Relaxed surfaces of K2V3O8 (P4bm)

Miller indices refer to the conventional cell with roughly a = 8.9 Å, c = 5.3 Å. A slab's termination, or an adsorbate's site, needn't be the most stable one. Unless it was free, the lattice is the bulk crystal's, which may come from another functional.

A (100) slab (4 K, 16 O and 6 V atoms, net moment 2 μB), relaxed in r2SCAN with the first 16 atoms held:
26
Lattice="5.2845 0 0 0 8.8569 0 0 0 25.4494" pbc="T T F"
V 2.434 0 10.51
O 4.032 0 10.51
O 1.842 4.428 10.51
O 1.874 7.159 11.274
V 2.486 5.618 11.7
O 4.119 5.589 11.671
K 0.009 2.934 12.005
O 1.874 0.764 12.208
O 1.874 5.192 13.241
K 0.009 7.363 13.445
V 2.486 1.19 13.749
O 4.119 1.161 13.778
O 1.874 2.73 14.175
O 1.842 0 14.939
V 2.434 4.428 14.939
O 4.032 4.428 14.939
O 2.068 3.781 7.898
K 5.232 5.377 8.883
V 2.465 3.122 9.328
O 1.837 1.423 9.54
O 4.091 3.16 9.533
O 1.837 5.852 15.909
O 4.091 7.589 15.917
V 2.465 7.551 16.121
K 5.232 0.949 16.566
O 2.068 8.21 17.552

A (100) slab with H2O added as an adsorbate (2 H, 4 K, 17 O and 6 V atoms, net moment 2 μB), relaxed in r2SCAN with the first 18 atoms held:
29
Lattice="5.2845 0 0 0 8.8569 0 0 0 25.4494" pbc="T T F"
O 2.068 3.781 6.648
K 5.232 5.377 7.633
V 2.465 3.122 8.078
O 1.837 1.423 8.29
O 4.091 3.16 8.283
V 2.434 0 9.26
O 4.032 0 9.26
O 1.842 4.428 9.26
O 1.874 7.159 10.024
O 4.119 5.589 10.421
V 2.486 5.618 10.45
K 0.009 2.934 10.755
O 1.874 0.764 10.958
O 1.874 5.192 11.991
K 0.009 7.363 12.195
V 2.486 1.19 12.499
O 4.119 1.161 12.528
O 1.874 2.73 12.925
O 1.866 8.818 13.622
V 2.317 4.449 13.677
O 3.903 4.238 13.931
O 1.89 6.076 14.548
H 5.281 3.953 14.653
O 4.22 7.664 14.65
V 2.59 7.667 14.858
O 0.881 3.874 15.135
K 0.091 1.001 15.427
H 0.92 4.719 15.619
O 2.187 8.34 16.292

A (100) slab with H2O added as an adsorbate (2 H, 4 K, 17 O and 6 V atoms, net moment 2 μB), relaxed in r2SCAN with the first 18 atoms held:
29
Lattice="5.2845 0 0 0 8.8569 0 0 0 25.4494" pbc="T T F"
O 2.068 3.781 6.648
K 5.232 5.377 7.633
V 2.465 3.122 8.078
O 1.837 1.423 8.29
O 4.091 3.16 8.283
V 2.434 0 9.26
O 4.032 0 9.26
O 1.842 4.428 9.26
O 1.874 7.159 10.024
O 4.119 5.589 10.421
V 2.486 5.618 10.45
K 0.009 2.934 10.755
O 1.874 0.764 10.958
O 1.874 5.192 11.991
K 0.009 7.363 12.195
V 2.486 1.19 12.499
O 4.119 1.161 12.528
O 1.874 2.73 12.925
V 2.685 4.495 13.568
O 1.801 8.852 13.641
O 4.148 3.846 13.89
O 3.238 6.325 13.898
H 0.368 4.418 14.58
V 2.571 7.646 14.823
O 1.265 4.641 14.937
K 0.005 1.55 15.026
H 1.229 5.632 15.356
O 3.669 8.491 15.683
O 1.369 6.974 15.755

A (100) slab with H2O added as an adsorbate (2 H, 4 K, 17 O and 6 V atoms, net moment 2 μB), relaxed in r2SCAN with the first 18 atoms held:
29
Lattice="5.2845 0 0 0 8.8569 0 0 0 25.4494" pbc="T T F"
O 2.068 3.781 6.648
K 5.232 5.377 7.633
V 2.465 3.122 8.078
O 1.837 1.423 8.29
O 4.091 3.16 8.283
V 2.434 0 9.26
O 4.032 0 9.26
O 1.842 4.428 9.26
O 1.874 7.159 10.024
O 4.119 5.589 10.421
V 2.486 5.618 10.45
K 0.009 2.934 10.755
O 1.874 0.764 10.958
O 1.874 5.192 11.991
K 0.009 7.363 12.195
V 2.486 1.19 12.499
O 4.119 1.161 12.528
O 1.874 2.73 12.925
V 2.44 4.444 13.638
O 1.848 8.803 13.6
O 4.03 4.334 13.688
O 1.877 6.012 14.587
O 4.15 7.724 14.708
V 2.519 7.658 14.878
K 0.06 1.184 15.127
O 1.689 3.757 15.608
H 1.483 4.726 15.699
H 2.404 3.593 16.232
O 2.054 8.35 16.279

A (100) slab with NH3 added as an adsorbate (3 H, 4 K, 1 N, 16 O and 6 V atoms, net moment 2 μB), relaxed in r2SCAN with the first 18 atoms held:
30
Lattice="5.2845 0 0 0 8.8569 0 0 0 25.4494" pbc="T T F"
O 2.068 3.781 6.648
K 5.232 5.377 7.633
V 2.465 3.122 8.078
O 1.837 1.423 8.29
O 4.091 3.16 8.283
V 2.434 0 9.26
O 4.032 0 9.26
O 1.842 4.428 9.26
O 1.874 7.159 10.024
O 4.119 5.589 10.421
V 2.486 5.618 10.45
K 0.009 2.934 10.755
O 1.874 0.764 10.958
O 1.874 5.192 11.991
K 0.009 7.363 12.195
V 2.486 1.19 12.499
O 4.119 1.161 12.528
O 1.874 2.73 12.925
V 2.285 4.44 13.703
O 1.859 8.841 13.684
O 3.844 4.31 14.061
O 1.714 6.096 14.515
O 4.119 7.463 14.582
V 2.506 7.607 14.829
H 0.12 3.804 14.905
N 1.078 3.627 15.245
H 1.216 2.626 15.327
H 1.194 4.097 16.133
O 2.29 8.136 16.421
K 5.002 8.378 16.722

A (100) slab with NH3 added as an adsorbate (3 H, 4 K, 1 N, 16 O and 6 V atoms, net moment 2 μB), relaxed in r2SCAN with the first 18 atoms held:
30
Lattice="5.2845 0 0 0 8.8569 0 0 0 25.4494" pbc="T T F"
O 2.068 3.781 6.648
K 5.232 5.377 7.633
V 2.465 3.122 8.078
O 1.837 1.423 8.29
O 4.091 3.16 8.283
V 2.434 0 9.26
O 4.032 0 9.26
O 1.842 4.428 9.26
O 1.874 7.159 10.024
O 4.119 5.589 10.421
V 2.486 5.618 10.45
K 0.009 2.934 10.755
O 1.874 0.764 10.958
O 1.874 5.192 11.991
K 0.009 7.363 12.195
V 2.486 1.19 12.499
O 4.119 1.161 12.528
O 1.874 2.73 12.925
O 1.824 8.835 13.613
V 2.335 4.449 13.71
O 3.897 4.253 14.041
O 1.757 6.096 14.463
O 4.111 7.589 14.66
V 2.478 7.642 14.844
H 0.248 3.841 15.101
K 5.178 0.908 15.209
N 1.22 3.836 15.434
H 1.459 2.971 15.9
H 1.302 4.609 16.085
O 2.039 8.338 16.27

A (100) slab (4 K, 16 O and 6 V atoms, net moment 2 μB), relaxed in r2SCAN with the first 18 atoms held:
26
Lattice="5.2845 0 0 0 8.8569 0 0 0 25.4494" pbc="T T F"
O 2.068 3.781 6.648
K 5.232 5.377 7.633
V 2.465 3.122 8.078
O 1.837 1.423 8.29
O 4.091 3.16 8.283
V 2.434 0 9.26
O 4.032 0 9.26
O 1.842 4.428 9.26
O 1.874 7.159 10.024
O 4.119 5.589 10.421
V 2.486 5.618 10.45
K 0.009 2.934 10.755
O 1.874 0.764 10.958
O 1.874 5.192 11.991
K 0.009 7.363 12.195
V 2.486 1.19 12.499
O 4.119 1.161 12.528
O 1.874 2.73 12.925
O 4.135 4.295 13.465
V 2.547 4.485 13.557
O 1.896 8.738 13.593
O 2.031 5.832 14.649
O 4.196 7.655 14.672
V 2.57 7.559 14.854
K 0.071 1.032 15.243
O 2.126 8.248 16.255
